Relaxed structures from a DFT study of Bi on Se's site in free-standing monolayer SnSe (puckered)

They can include metastable forms and reference structures, such as a clean host or a free molecule. Learned potentials proposed many of the starting structures, and made any amorphous part.

A slab (BiSe49Sn50, charge +2, net moment 1 μB), relaxed in r2SCAN+rVV10:
100
Lattice="20.8404 0 0 0 22.4615 0 0 0 19" pbc="T T F"
Sn 20.773 22.301 7.573
Sn 16.595 0.045 7.725
Sn 12.461 0.025 7.818
Sn 12.496 4.534 7.838
Sn 16.615 4.635 7.806
Sn 16.715 9.008 7.843
Sn 16.679 13.496 7.848
Sn 0.024 17.9 7.752
Sn 16.651 17.939 7.824
Sn 12.482 17.98 7.848
Se 18.676 20.519 7.829
Sn 8.327 0.043 7.911
Se 18.73 2.777 7.912
Sn 20.833 9.029 7.928
Sn 12.536 9.067 7.911
Sn 0.015 13.464 7.862
Sn 4.17 13.478 7.909
Sn 8.297 13.5 7.941
Sn 12.483 13.471 7.885
Sn 4.188 17.985 7.887
Sn 8.325 18 7.888
Se 14.576 2.68 8.045
Sn 8.416 4.575 7.955
Sn 4.117 9.023 7.977
Sn 8.386 9.052 7.965
Se 2.138 20.63 8.013
Sn 4.155 0.182 8.06
Sn 0.056 4.495 8.062
Sn 4.33 4.718 8.13
Se 14.603 7.166 8.118
Se 10.345 11.534 8.147
Se 14.567 11.641 8.126
Se 2.121 16.095 8.129
Se 14.545 16.074 8.125
Se 18.756 16.09 8.074
Se 10.387 20.616 8.135
Se 14.581 20.636 8.064
Se 10.44 2.664 8.192
Se 6.111 6.974 8.211
Se 18.782 7.109 8.184
Se 10.435 7.205 8.175
Se 2.096 11.594 8.193
Se 6.26 11.625 8.224
Se 18.761 11.629 8.155
Se 6.252 16.103 8.169
Se 10.397 16.143 8.157
Se 6.188 20.716 8.23
Se 6.295 2.77 8.296
Se 2.072 7.181 8.284
Se 1.647 2.265 8.882
Se 16.671 0.455 10.409
Se 20.819 18.359 10.42
Se 12.521 0.379 10.497
Bi 0.14 0.549 10.538
Sn 18.558 2.437 10.531
Se 12.543 4.918 10.522
Se 16.696 4.851 10.533
Se 16.662 9.418 10.508
Se 16.661 13.888 10.522
Se 20.838 13.872 10.528
Se 12.544 18.398 10.515
Se 16.736 18.425 10.504
Sn 18.8 20.261 10.479
Se 8.391 0.407 10.594
Se 8.41 4.961 10.636
Se 8.274 9.302 10.634
Se 4.165 9.398 10.649
Se 12.538 9.402 10.597
Se 20.81 9.398 10.605
Se 12.45 13.828 10.558
Se 4.163 13.867 10.585
Se 8.346 13.895 10.612
Se 4.148 18.387 10.572
Se 8.332 18.37 10.561
Sn 14.55 2.289 10.716
Se 20.763 4.954 10.71
Sn 2.051 20.208 10.66
Sn 14.592 20.278 10.749
Se 4.289 0.473 10.778
Se 4.11 4.904 10.795
Sn 14.592 6.777 10.777
Sn 10.431 11.23 10.83
Sn 14.62 11.297 10.813
Sn 18.732 11.282 10.838
Sn 2.081 15.728 10.813
Sn 6.246 15.75 10.845
Sn 14.552 15.707 10.794
Sn 18.763 15.747 10.764
Sn 10.404 15.766 10.838
Sn 10.436 20.231 10.812
Sn 10.481 2.261 10.858
Sn 6.362 6.833 10.912
Sn 10.498 6.815 10.857
Sn 18.718 6.828 10.874
Sn 2.066 11.274 10.877
Sn 6.228 11.262 10.899
Sn 6.27 20.241 10.888
Sn 6.422 2.31 10.962
Sn 2.001 6.85 10.961
Sn 2.541 2.514 11.427

A slab (BiSe49Sn50, charge +2, net moment 1 μB), relaxed in r2SCAN+rVV10:
100
Lattice="20.8404 0 0 0 22.4615 0 0 0 19" pbc="T T F"
Se 19.54 1.848 7.532
Sn 16.569 0.009 7.829
Sn 8.376 0.086 7.938
Sn 4.265 0.234 7.905
Sn 0.133 4.571 7.888
Sn 4.157 13.448 7.926
Sn 8.309 13.458 7.95
Sn 20.825 17.905 7.878
Sn 4.126 17.998 7.89
Sn 8.312 18.035 7.909
Sn 12.503 0.047 7.983
Sn 4.286 4.632 7.977
Sn 8.432 4.553 8.003
Sn 4.166 8.99 7.976
Sn 8.39 9.02 8.043
Sn 20.785 9.021 8.025
Sn 12.492 13.496 8.014
Sn 16.65 13.469 7.998
Sn 20.827 13.452 7.962
Sn 16.648 17.941 8.004
Sn 12.463 17.997 7.95
Se 1.943 20.874 8
Se 2.193 2.756 8.08
Sn 12.566 4.589 8.119
Sn 12.579 8.945 8.085
Sn 16.666 9.012 8.106
Se 6.202 16.185 8.137
Se 18.74 20.592 8.131
Se 6.299 2.688 8.218
Se 2.012 7.069 8.205
Se 6.275 7.149 8.243
Se 2.08 11.598 8.233
Se 6.238 11.562 8.225
Se 10.4 11.605 8.23
Se 2.086 16.093 8.193
Se 10.369 16.145 8.212
Se 14.567 16.113 8.217
Se 18.742 16.088 8.229
Se 14.564 20.574 8.185
Se 6.23 20.721 8.156
Se 10.445 20.655 8.214
Se 10.474 2.675 8.294
Se 10.466 7.129 8.34
Se 14.553 11.638 8.327
Se 18.734 11.603 8.291
Se 14.688 2.756 8.405
Se 14.679 7.028 8.444
Se 18.713 7.178 8.399
Sn 16.791 4.529 8.586
Sn 20.686 22.309 8.664
Sn 18.633 2.39 10.062
Se 16.724 0.377 10.501
Se 0.018 18.406 10.549
Se 4.077 18.503 10.546
Se 8.344 0.405 10.624
Se 4.142 0.513 10.596
Se 20.774 4.825 10.581
Se 4.131 9.319 10.644
Se 0.017 13.864 10.632
Se 4.177 13.88 10.592
Se 8.266 13.901 10.617
Se 8.276 18.438 10.582
Se 12.495 18.373 10.632
Se 12.525 0.385 10.668
Sn 2.229 2.495 10.724
Se 4.147 4.883 10.693
Se 8.34 4.901 10.688
Se 0.015 9.414 10.693
Se 8.317 9.373 10.718
Se 12.473 9.431 10.734
Se 12.448 13.919 10.682
Se 16.664 13.89 10.669
Se 16.667 18.345 10.682
Sn 2.047 20.317 10.71
Se 12.511 4.878 10.804
Se 16.656 9.419 10.78
Sn 6.213 15.776 10.821
Sn 18.717 20.18 10.832
Sn 6.248 20.349 10.826
Sn 6.323 2.315 10.895
Sn 2.013 6.745 10.885
Sn 6.292 6.805 10.909
Sn 6.209 11.222 10.911
Sn 2.095 11.259 10.918
Sn 10.389 11.287 10.916
Sn 2.089 15.727 10.876
Sn 18.765 15.718 10.912
Sn 10.357 15.784 10.887
Sn 14.556 15.758 10.902
Sn 10.397 20.254 10.891
Sn 14.555 20.254 10.863
Sn 14.615 2.19 11.035
Sn 10.451 2.278 10.956
Sn 10.444 6.745 11.023
Sn 14.567 11.295 11.011
Sn 18.758 11.283 10.977
Sn 18.786 6.839 11.088
Se 16.612 5.07 11.195
Sn 14.521 6.865 11.154
Bi 20.667 0.597 11.468

A slab (BiSe49Sn50, charge +2, net moment 3 μB), relaxed in r2SCAN+rVV10:
100
Lattice="20.8404 0 0 0 22.4615 0 0 0 19" pbc="T T F"
Sn 12.493 0.034 7.75
Sn 4.204 0.079 7.728
Sn 16.636 0.081 7.726
Sn 0.002 4.586 7.723
Sn 8.357 4.557 7.749
Sn 12.485 4.555 7.748
Sn 0.001 9.033 7.75
Sn 16.685 9.037 7.748
Sn 0.002 13.505 7.743
Sn 4.168 13.509 7.749
Sn 16.675 13.507 7.745
Sn 0.001 17.975 7.718
Sn 8.345 0.033 7.752
Sn 4.192 4.559 7.778
Sn 16.648 4.56 7.773
Sn 4.159 9.04 7.752
Sn 8.329 9.032 7.777
Sn 12.517 9.029 7.773
Sn 8.333 13.526 7.78
Sn 12.508 13.525 7.777
Sn 4.156 18.034 7.809
Sn 8.336 18.023 7.764
Sn 12.503 18.024 7.762
Sn 16.684 18.034 7.805
Se 2.064 2.645 7.867
Se 18.783 2.643 7.855
Se 2.066 20.689 7.881
Se 18.776 20.69 7.877
Se 6.265 2.684 7.975
Se 10.42 2.67 8.002
Se 14.577 2.682 7.969
Se 6.228 7.125 7.973
Se 14.615 7.122 7.97
Se 2.091 7.151 7.998
Se 10.422 7.167 7.985
Se 18.754 7.151 7.995
Se 2.087 11.631 7.985
Se 6.264 11.644 8.003
Se 10.42 11.621 7.988
Se 14.578 11.644 7.998
Se 18.757 11.63 7.982
Se 2.088 16.134 8.003
Se 6.236 16.149 7.972
Se 14.603 16.15 7.969
Se 18.753 16.135 8.001
Se 10.419 16.151 7.999
Se 6.243 20.632 8
Se 10.419 20.615 7.997
Se 14.597 20.634 7.996
Sn 0 0.118 8.191
Se 8.348 0.413 10.424
Se 12.492 0.412 10.421
Se 4.191 0.473 10.413
Se 16.652 0.474 10.41
Se 0.001 4.888 10.415
Se 8.335 4.926 10.432
Se 12.509 4.923 10.431
Se 0.001 9.386 10.433
Se 4.172 9.395 10.435
Se 16.671 9.394 10.431
Se 0 13.868 10.425
Se 4.169 13.883 10.433
Se 16.67 13.881 10.429
Se -0.001 18.415 10.402
Se 8.321 18.387 10.446
Se 12.52 18.388 10.444
Sn 2.212 2.394 10.518
Sn 18.633 2.396 10.507
Se 4.114 4.84 10.48
Se 16.73 4.836 10.475
Se 8.322 9.368 10.463
Se 12.522 9.366 10.459
Se 8.334 13.902 10.457
Se 12.507 13.902 10.455
Se 4.145 18.408 10.492
Se 16.694 18.409 10.488
Sn 2.037 20.295 10.524
Sn 18.802 20.295 10.519
Sn 6.252 6.775 10.639
Sn 14.591 6.773 10.637
Sn 6.241 15.784 10.646
Sn 14.6 15.784 10.643
Sn 6.308 2.312 10.658
Sn 10.421 2.286 10.68
Sn 14.533 2.313 10.654
Sn 2.056 6.793 10.672
Sn 10.423 6.803 10.665
Sn 18.782 6.792 10.67
Sn 2.085 11.272 10.659
Sn 6.242 11.275 10.677
Sn 10.424 11.25 10.657
Sn 14.602 11.274 10.673
Sn 18.757 11.271 10.657
Sn 2.083 15.74 10.679
Sn 18.757 15.739 10.677
Sn 10.421 15.781 10.676
Sn 6.258 20.272 10.685
Sn 10.421 20.253 10.682
Sn 14.583 20.277 10.681
Bi 20.837 0.311 11.282

A slab (BiSe49Sn50, net moment 1 μB), relaxed in r2SCAN+rVV10:
100
Lattice="20.8404 0 0 0 22.4615 0 0 0 19" pbc="T T F"
Sn 8.346 9.028 7.742
Sn 4.166 13.508 7.744
Sn 12.511 13.521 7.742
Sn 16.672 13.512 7.746
Sn 20.834 18.001 7.748
Sn 8.334 0.033 7.792
Sn 12.5 0.031 7.79
Sn 16.661 0.028 7.799
Sn 4.178 0.052 7.813
Sn 0.029 4.501 7.812
Sn 4.163 4.522 7.802
Sn 8.332 4.529 7.785
Sn 12.501 4.531 7.777
Sn 16.68 4.52 7.808
Sn 0.001 9.005 7.764
Sn 4.167 9.019 7.755
Sn 12.514 9.01 7.767
Sn 16.688 9.01 7.756
Sn 8.339 13.514 7.759
Sn 20.838 13.512 7.752
Sn 4.157 18.034 7.809
Sn 8.331 18.011 7.771
Sn 12.497 17.996 7.764
Sn 16.668 18.015 7.785
Se 2.088 20.639 7.931
Se 18.766 2.621 7.964
Se 10.419 2.664 8.036
Se 14.586 2.665 8.033
Se 2.083 7.146 8.025
Se 10.429 7.148 8.007
Se 14.607 7.132 8.003
Se 18.758 7.141 8.031
Se 6.263 7.168 7.989
Se 2.082 11.643 7.998
Se 6.255 11.64 7.991
Se 10.424 11.64 7.98
Se 14.588 11.649 7.994
Se 18.756 11.644 7.998
Se 2.087 16.143 8.006
Se 6.245 16.145 7.995
Se 10.409 16.134 8.006
Se 14.572 16.124 7.98
Se 18.755 16.138 8.001
Se 6.255 20.625 8.049
Se 10.416 20.629 8.041
Se 14.578 20.618 8.043
Se 18.741 20.629 7.986
Se 2.098 2.633 8.064
Se 6.252 2.66 8.054
Sn 20.836 0.095 8.2
Se 8.339 4.928 10.445
Se 12.511 4.922 10.445
Se -0.001 9.407 10.426
Se 4.17 9.406 10.418
Se 8.349 9.415 10.407
Se 12.517 9.4 10.427
Se 16.67 9.409 10.417
Se -0.002 13.884 10.416
Se 4.166 13.888 10.411
Se 8.328 13.88 10.424
Se 12.499 13.88 10.406
Se 16.674 13.894 10.411
Se 0.003 18.371 10.422
Se 8.339 18.362 10.446
Se 12.491 18.353 10.439
Se 4.202 0.378 10.5
Se 8.347 0.413 10.461
Se 12.491 0.415 10.456
Se 16.641 0.421 10.484
Se 0.001 4.896 10.477
Se 16.697 4.882 10.485
Se 4.203 4.964 10.459
Se 16.626 18.307 10.454
Se 4.171 18.362 10.489
Sn 18.671 2.275 10.622
Sn 2.042 20.266 10.561
Sn 18.765 20.254 10.634
Sn 6.268 2.267 10.72
Sn 10.417 2.292 10.703
Sn 14.55 2.291 10.7
Sn 2.088 6.782 10.699
Sn 6.267 6.827 10.666
Sn 10.418 6.79 10.679
Sn 14.603 6.777 10.672
Sn 18.78 6.769 10.703
Sn 2.084 11.272 10.668
Sn 6.26 11.273 10.662
Sn 10.436 11.285 10.653
Sn 14.592 11.278 10.665
Sn 18.754 11.273 10.669
Sn 10.42 15.735 10.673
Sn 2.081 15.751 10.672
Sn 6.239 15.766 10.659
Sn 14.598 15.776 10.654
Sn 18.751 15.755 10.668
Sn 6.256 20.23 10.713
Sn 10.416 20.23 10.704
Sn 14.58 20.195 10.703
Sn 2.212 2.315 10.758
Bi 0.025 0.275 11.258

A slab (BiSe49Sn50, net moment 1 μB), relaxed in r2SCAN+rVV10:
100
Lattice="20.8404 0 0 0 22.4615 0 0 0 19" pbc="T T F"
Sn 8.339 0.052 7.94
Sn 12.502 0.052 7.94
Sn 4.155 8.998 7.942
Sn 8.34 9.01 7.912
Sn 12.502 9.01 7.912
Sn 16.686 8.997 7.942
Sn 0 13.49 7.89
Sn 4.167 13.488 7.881
Sn 8.331 13.511 7.877
Sn 12.51 13.511 7.877
Sn 16.673 13.488 7.882
Sn 0 17.977 7.852
Sn 4.177 18.005 7.894
Sn 8.338 17.999 7.871
Sn 12.503 18 7.872
Sn 16.665 18.006 7.895
Sn 0 22.429 7.862
Sn 4.184 0.082 7.969
Sn 16.657 0.083 7.968
Sn 4.126 4.511 8.018
Sn 8.326 4.536 7.97
Sn 12.514 4.536 7.971
Sn 16.714 4.51 8.019
Sn 0 8.984 7.963
Sn 0 4.481 8.131
Se 6.254 11.634 8.146
Se 14.586 11.634 8.147
Se 10.42 11.655 8.132
Se 2.09 16.134 8.124
Se 6.257 16.131 8.12
Se 10.42 16.133 8.114
Se 14.583 16.132 8.12
Se 18.751 16.134 8.125
Se 2.113 20.608 8.057
Se 18.728 20.608 8.056
Se 10.42 2.676 8.211
Se 10.42 7.134 8.191
Se 6.257 7.155 8.193
Se 14.583 7.154 8.194
Se 2.082 11.63 8.164
Se 18.759 11.631 8.165
Se 10.42 20.643 8.171
Se 6.251 20.651 8.18
Se 14.589 20.651 8.18
Se 6.24 2.665 8.251
Se 14.6 2.665 8.251
Se 2.079 7.13 8.264
Se 18.761 7.13 8.265
Se 2.089 2.649 8.473
Se 18.752 2.648 8.47
Se 4.17 13.896 10.543
Se 8.334 13.901 10.541
Se 12.507 13.902 10.542
Se 16.67 13.896 10.544
Se 0.001 18.368 10.524
Se 8.343 18.353 10.54
Se 12.497 18.353 10.541
Se 8.357 0.404 10.613
Se 12.483 0.404 10.613
Se 8.337 4.918 10.633
Se 12.504 4.917 10.634
Se 0 9.42 10.618
Se 4.179 9.424 10.598
Se 8.35 9.428 10.57
Se 12.491 9.428 10.571
Se 16.662 9.424 10.599
Se 0 13.895 10.551
Se 4.171 18.363 10.57
Se 16.671 18.364 10.571
Se 4.231 0.348 10.661
Se 16.61 0.348 10.66
Se 4.209 4.974 10.665
Se 16.632 4.972 10.665
Sn 2.046 20.26 10.701
Sn 18.796 20.261 10.699
Bi 0.001 0.375 10.817
Se 0 4.935 10.771
Sn 2.089 11.284 10.839
Sn 6.265 11.289 10.82
Sn 10.421 11.305 10.805
Sn 14.576 11.288 10.821
Sn 18.751 11.284 10.839
Sn 2.09 15.757 10.794
Sn 6.247 15.774 10.788
Sn 10.42 15.765 10.788
Sn 14.593 15.775 10.789
Sn 18.75 15.756 10.795
Sn 6.258 20.219 10.84
Sn 10.421 20.217 10.828
Sn 14.584 20.22 10.841
Sn 6.29 2.251 10.91
Sn 10.42 2.291 10.876
Sn 14.551 2.25 10.91
Sn 2.09 6.801 10.944
Sn 6.276 6.825 10.871
Sn 10.42 6.782 10.865
Sn 14.565 6.824 10.872
Sn 18.75 6.8 10.945
Sn 2.301 2.299 11.148
Sn 18.541 2.298 11.146

A slab (BiSe49Sn50, charge +1), relaxed in r2SCAN+rVV10:
100
Lattice="20.8404 0 0 0 22.4615 0 0 0 19" pbc="T T F"
Se 18.812 2.631 7.744
Sn 0.111 4.554 7.797
Sn 16.636 22.437 7.802
Sn 8.34 0.013 7.915
Sn 12.483 0.012 7.893
Sn 4.199 0.078 7.905
Sn 4.209 4.532 7.867
Sn 8.343 4.528 7.899
Sn 16.682 4.525 7.891
Sn 12.484 4.555 7.883
Sn 0.014 9.016 7.895
Sn 4.198 9.045 7.902
Sn 16.726 9.023 7.894
Sn 8.351 9.058 7.911
Sn 0.013 13.505 7.917
Sn 12.532 13.519 7.94
Sn 16.68 13.502 7.922
Sn 12.482 17.968 7.935
Sn 16.649 17.967 7.898
Sn 20.832 17.959 7.867
Sn 12.531 9.005 7.967
Sn 4.167 13.51 7.951
Sn 8.371 13.485 8.019
Sn 4.174 18.016 8.015
Sn 8.327 18.011 7.976
Se 2.077 20.646 8.016
Se 2.129 2.661 8.131
Se 14.567 2.69 8.106
Se 14.668 7.091 8.12
Se 18.764 7.131 8.146
Se 2.11 7.16 8.12
Se 6.289 7.192 8.142
Se 18.732 20.602 8.069
Sn 20.828 0.062 8.171
Se 6.27 2.647 8.164
Se 10.432 2.67 8.168
Se 10.432 7.175 8.166
Se 2.093 11.631 8.187
Se 6.276 11.644 8.206
Se 10.477 11.578 8.212
Se 14.584 11.643 8.197
Se 18.773 11.64 8.167
Se 2.114 16.132 8.189
Se 10.386 16.129 8.232
Se 14.554 16.084 8.158
Se 18.757 16.109 8.16
Se 6.244 20.634 8.21
Se 10.413 20.6 8.195
Se 14.576 20.597 8.154
Se 6.245 16.124 8.257
Sn 18.668 2.306 10.343
Se 16.67 0.497 10.481
Se 0.045 4.864 10.486
Se 4.227 4.963 10.533
Se 0 18.393 10.536
Se 4.172 0.399 10.591
Se 8.351 0.413 10.588
Se 12.499 0.405 10.555
Se 17.007 4.53 10.616
Se 8.334 4.904 10.566
Se 12.516 4.966 10.57
Se 0.001 9.363 10.568
Se 4.169 9.379 10.58
Se 8.361 9.412 10.604
Se 16.702 9.415 10.563
Se 0.009 13.883 10.586
Se 4.162 13.875 10.629
Se 12.499 13.884 10.607
Se 16.685 13.879 10.593
Se 16.613 18.292 10.561
Se 8.316 18.397 10.644
Se 12.503 18.365 10.609
Sn 2.001 20.301 10.632
Se 12.637 9.26 10.666
Se 8.364 13.835 10.693
Se 4.097 18.459 10.698
Sn 18.724 20.245 10.735
Sn 6.264 2.27 10.836
Sn 10.419 2.277 10.836
Sn 14.528 2.314 10.774
Sn 2.222 2.388 10.837
Sn 18.848 6.692 10.807
Sn 2.124 6.778 10.789
Sn 6.274 6.813 10.814
Sn 10.374 6.783 10.834
Sn 14.498 6.874 10.767
Sn 18.785 11.262 10.84
Sn 18.762 15.745 10.838
Sn 14.61 15.77 10.844
Sn 14.581 20.194 10.824
Sn 2.076 11.235 10.855
Sn 10.453 11.229 10.868
Sn 6.243 11.256 10.874
Sn 14.658 11.268 10.867
Sn 6.256 15.709 10.914
Sn 10.443 15.739 10.903
Sn 2.073 15.757 10.862
Sn 10.414 20.245 10.872
Sn 6.25 20.291 10.887
Bi 20.814 0.36 11.256

A slab (BiSe49Sn50, charge +1, net moment 2 μB), relaxed in r2SCAN+rVV10:
100
Lattice="20.8404 0 0 0 22.4615 0 0 0 19" pbc="T T F"
Sn -0.001 4.569 7.748
Sn 4.213 0.042 7.767
Sn 8.352 0.01 7.81
Sn 12.49 0.011 7.811
Sn 16.628 0.041 7.767
Sn 8.361 4.545 7.807
Sn 12.481 4.545 7.808
Sn 4.205 4.555 7.791
Sn 16.636 4.553 7.791
Sn 0 9.03 7.839
Sn -0.001 17.959 7.8
Se 2.085 2.663 7.896
Se 18.755 2.663 7.897
Sn 4.164 9.032 7.856
Sn 8.332 9.034 7.89
Sn 12.51 9.035 7.892
Sn 16.677 9.033 7.856
Sn 0.001 13.498 7.87
Sn 4.169 13.502 7.881
Sn 8.334 13.512 7.924
Sn 12.507 13.512 7.924
Sn 16.672 13.502 7.883
Sn 4.169 18.005 7.89
Sn 8.342 17.991 7.875
Sn 12.501 17.992 7.878
Sn 16.672 18.006 7.894
Se 2.094 20.646 7.941
Se 18.748 20.645 7.946
Se 6.274 2.679 8.036
Se 14.566 2.678 8.036
Sn -0.001 0.08 8.127
Se 10.421 2.663 8.076
Se 6.238 7.138 8.091
Se 14.603 7.139 8.092
Se 2.086 7.154 8.081
Se 10.421 7.173 8.109
Se 18.754 7.154 8.08
Se 2.087 11.633 8.131
Se 18.755 11.634 8.131
Se 2.088 16.127 8.123
Se 6.248 16.128 8.135
Se 14.594 16.128 8.139
Se 18.752 16.126 8.124
Se 6.256 20.616 8.092
Se 10.421 20.6 8.105
Se 14.585 20.616 8.095
Se 6.258 11.64 8.154
Se 10.421 11.623 8.16
Se 14.582 11.64 8.155
Se 10.421 16.128 8.163
Se 4.188 0.468 10.445
Se 16.654 0.468 10.444
Se -0.001 4.872 10.437
Se 8.347 0.414 10.475
Se 12.494 0.414 10.477
Sn 2.208 2.384 10.534
Sn 18.635 2.383 10.536
Se 4.116 4.833 10.492
Se 16.723 4.834 10.492
Se 8.334 4.907 10.486
Se 12.508 4.908 10.487
Se 0.001 9.372 10.515
Se 4.163 9.374 10.531
Se 16.679 9.375 10.532
Se 0.002 13.872 10.54
Se 0.001 18.416 10.474
Se 8.326 18.389 10.546
Se 12.515 18.389 10.548
Se 8.319 9.361 10.569
Se 12.522 9.361 10.571
Se 4.161 13.884 10.554
Se 8.332 13.886 10.593
Se 12.509 13.885 10.594
Se 16.682 13.882 10.557
Se 4.155 18.405 10.566
Se 16.688 18.405 10.57
Sn 2.044 20.289 10.573
Sn 18.797 20.287 10.58
Sn 6.306 2.305 10.708
Sn 10.421 2.282 10.747
Sn 14.537 2.305 10.709
Sn 6.249 6.748 10.748
Sn 14.593 6.749 10.749
Sn 2.058 6.763 10.745
Sn 18.781 6.763 10.744
Sn 10.421 6.775 10.776
Sn 2.082 11.243 10.801
Sn 6.238 11.244 10.822
Sn 10.421 11.228 10.828
Sn 14.603 11.243 10.823
Sn 18.76 11.243 10.801
Sn 2.081 15.74 10.796
Sn 10.42 15.75 10.836
Sn 18.761 15.738 10.797
Sn 6.24 15.762 10.806
Sn 14.6 15.759 10.809
Sn 6.262 20.264 10.77
Sn 10.421 20.251 10.785
Sn 14.58 20.264 10.772
Bi 0.002 0.304 11.252

A slab (BiSe49Sn50, charge +1), relaxed in r2SCAN+rVV10:
100
Lattice="20.8404 0 0 0 22.4615 0 0 0 19" pbc="T T F"
Sn 0.016 22.27 7.574
Sn 16.629 0.082 7.825
Sn 0.019 17.925 7.792
Sn 12.488 0.047 7.88
Sn 8.346 0.051 7.942
Sn 12.518 4.535 7.925
Sn 16.646 4.6 7.911
Sn 16.686 9.01 7.926
Sn 12.515 9.06 7.916
Sn 0.007 13.469 7.901
Sn 4.165 13.478 7.921
Sn 8.285 13.503 7.905
Sn 12.467 13.464 7.902
Sn 16.672 13.492 7.879
Sn 4.196 17.969 7.871
Sn 8.338 17.98 7.874
Sn 12.5 17.991 7.858
Sn 16.663 17.97 7.865
Se 18.707 20.536 7.852
Sn 4.173 0.131 8.045
Sn 8.395 4.568 8.006
Sn 4.092 9.001 8.017
Sn 8.356 9.014 7.999
Sn 20.821 9.01 7.995
Se 2.17 20.583 8.043
Se 10.334 11.565 8.149
Se 2.107 16.102 8.13
Se 10.424 16.134 8.141
Se 14.568 16.101 8.146
Se 18.754 16.108 8.1
Se 14.592 20.659 8.108
Se 10.437 2.674 8.225
Se 14.588 2.67 8.163
Sn 20.826 4.481 8.173
Sn 4.28 4.689 8.215
Se 10.412 7.182 8.221
Se 14.565 7.201 8.203
Se 2.088 11.606 8.224
Se 6.244 11.628 8.23
Se 14.568 11.635 8.153
Se 18.754 11.631 8.193
Se 6.27 16.097 8.157
Se 10.406 20.635 8.153
Se 6.227 20.693 8.214
Se 6.268 2.76 8.324
Se 18.692 2.756 8.291
Se 6.094 6.973 8.251
Se 18.765 7.129 8.273
Se 2.055 7.16 8.36
Se 1.673 2.308 8.846
Se 16.669 0.383 10.506
Bi 0.111 0.551 10.496
Se 16.66 13.896 10.547
Se 4.179 18.355 10.546
Se 8.354 18.351 10.542
Se 12.544 18.396 10.521
Se 20.832 18.369 10.455
Se 16.762 18.464 10.543
Sn 18.834 20.295 10.494
Se 8.39 0.41 10.62
Se 12.516 0.388 10.559
Se 12.517 4.914 10.593
Se 16.598 4.974 10.584
Se 12.483 9.445 10.589
Se 16.651 9.429 10.587
Se 12.462 13.846 10.569
Se -0.001 13.893 10.562
Se 4.166 13.889 10.588
Se 8.346 13.906 10.574
Se 8.379 4.942 10.683
Se 8.266 9.325 10.651
Se 4.166 9.412 10.679
Se 20.813 9.42 10.661
Sn 2.078 20.233 10.708
Se 4.3 0.4 10.755
Sn 14.594 2.252 10.826
Se 20.769 4.953 10.816
Sn 10.389 11.26 10.83
Sn 14.581 11.298 10.836
Sn 14.553 15.72 10.806
Sn 2.092 15.756 10.81
Sn 6.252 15.767 10.832
Sn 10.402 15.771 10.818
Sn 18.76 15.76 10.783
Sn 10.446 20.223 10.82
Sn 14.606 20.298 10.787
Sn 10.477 2.277 10.889
Se 4.113 4.898 10.871
Sn 10.476 6.796 10.902
Sn 14.559 6.827 10.879
Sn 2.067 11.283 10.904
Sn 6.228 11.274 10.903
Sn 18.729 11.293 10.872
Sn 6.278 20.202 10.869
Sn 6.395 2.286 10.98
Sn 18.574 2.403 10.962
Sn 2.004 6.823 11.039
Sn 6.3 6.797 10.952
Sn 18.685 6.824 10.958
Sn 2.477 2.337 11.426

A slab (BiSe49Sn50, charge +1), relaxed in r2SCAN+rVV10:
100
Lattice="20.8404 0 0 0 22.4615 0 0 0 19" pbc="T T F"
Se 19.589 1.795 7.529
Sn 4.151 13.439 7.819
Sn 8.307 13.458 7.825
Sn 12.507 13.499 7.837
Sn 20.828 17.94 7.836
Sn 4.119 18.033 7.843
Sn 12.454 17.98 7.838
Sn 8.303 18.053 7.814
Sn 16.586 22.439 7.813
Sn 8.359 0.103 7.92
Sn 12.505 0.062 7.943
Sn 4.235 0.247 7.925
Sn 0.184 4.506 7.936
Sn 4.184 8.97 7.92
Sn 8.41 9.008 7.906
Sn 16.661 13.469 7.881
Sn 20.83 13.456 7.866
Sn 16.635 17.932 7.876
Sn 8.412 4.538 7.984
Sn 4.265 4.6 7.984
Sn 12.586 8.923 7.976
Sn 16.68 8.984 8.027
Sn 20.791 8.981 7.971
Se 6.19 16.214 8.034
Se 1.939 20.866 7.998
Sn 12.583 4.58 8.082
Se 6.221 11.547 8.103
Se 2.078 11.598 8.138
Se 10.403 11.641 8.083
Se 2.093 16.114 8.108
Se 10.344 16.132 8.075
Se 14.545 16.102 8.081
Se 18.755 16.104 8.125
Se 14.546 20.567 8.114
Se 6.23 20.727 8.123
Se 10.439 20.68 8.147
Se 6.289 2.671 8.25
Se 2.011 7.049 8.174
Se 6.31 7.178 8.194
Se 14.573 11.641 8.193
Se 18.745 11.607 8.187
Se 18.716 20.549 8.159
Se 2.22 2.74 8.33
Se 10.477 2.673 8.252
Se 10.479 7.109 8.267
Se 14.709 2.75 8.382
Se 14.676 7.032 8.378
Se 18.717 7.147 8.361
Sn 16.861 4.453 8.608
Sn 20.674 22.256 8.708
Sn 18.666 2.343 10.057
Se 16.706 0.346 10.478
Se 0.016 13.876 10.531
Se 4.183 13.883 10.479
Se 8.253 13.894 10.488
Se 12.445 13.915 10.502
Se 16.663 13.9 10.545
Se 12.469 18.336 10.517
Se 16.603 18.271 10.546
Se 0.029 18.386 10.509
Se 8.293 18.416 10.486
Se 4.09 18.489 10.506
Se 4.156 0.425 10.61
Se 8.347 0.4 10.607
Se 12.523 0.381 10.626
Se 20.762 4.813 10.608
Se 8.357 4.904 10.65
Se 4.255 5.02 10.647
Se 4.132 9.328 10.58
Se 0.014 9.433 10.625
Se 8.365 9.436 10.564
Se 12.475 9.47 10.605
Se 16.653 9.443 10.686
Sn 6.213 15.779 10.707
Sn 10.36 15.772 10.744
Sn 2.06 20.307 10.699
Se 12.515 4.886 10.759
Sn 6.237 11.235 10.787
Sn 2.097 11.271 10.821
Sn 10.411 11.344 10.77
Sn 2.091 15.733 10.78
Sn 18.759 15.73 10.8
Sn 14.551 15.763 10.768
Sn 10.396 20.231 10.809
Sn 14.549 20.201 10.78
Sn 6.254 20.334 10.783
Sn 6.283 2.267 10.916
Sn 10.446 2.283 10.911
Sn 2.061 6.744 10.852
Sn 6.323 6.864 10.881
Sn 14.566 11.321 10.876
Sn 18.756 11.3 10.871
Sn 18.676 20.113 10.87
Sn 14.619 2.163 11.005
Sn 2.225 2.443 11.023
Sn 10.438 6.748 10.952
Sn 18.802 6.837 11.053
Sn 14.51 6.893 11.083
Se 16.598 5.106 11.18
Bi 20.654 0.542 11.471
